Relaxed surfaces of CdO (Fm-3m)

Miller indices refer to the conventional cell with roughly a = 4.7 Å. A slab's termination, or an adsorbate's site, needn't be the most stable one. Unless it was free, the lattice is the bulk crystal's, which may come from another functional.

A (100) slab (7 Cd and 7 O atoms), relaxed in PBEsol:
14
Lattice="3.3165 0 0 0 3.3165 0 0 0 28.4509" pbc="T T F"
Cd 0 0 7.217
O 1.658 1.658 7.194
O 0 0 9.542
Cd 1.658 1.658 9.535
Cd 0 0 11.882
O 1.658 1.658 11.881
O 0 0 14.225
Cd 1.658 1.658 14.225
Cd 0 0 16.569
O 1.658 1.658 16.57
O 0 0 18.909
Cd 1.658 1.658 18.916
Cd 0 0 21.234
O 1.658 1.658 21.257
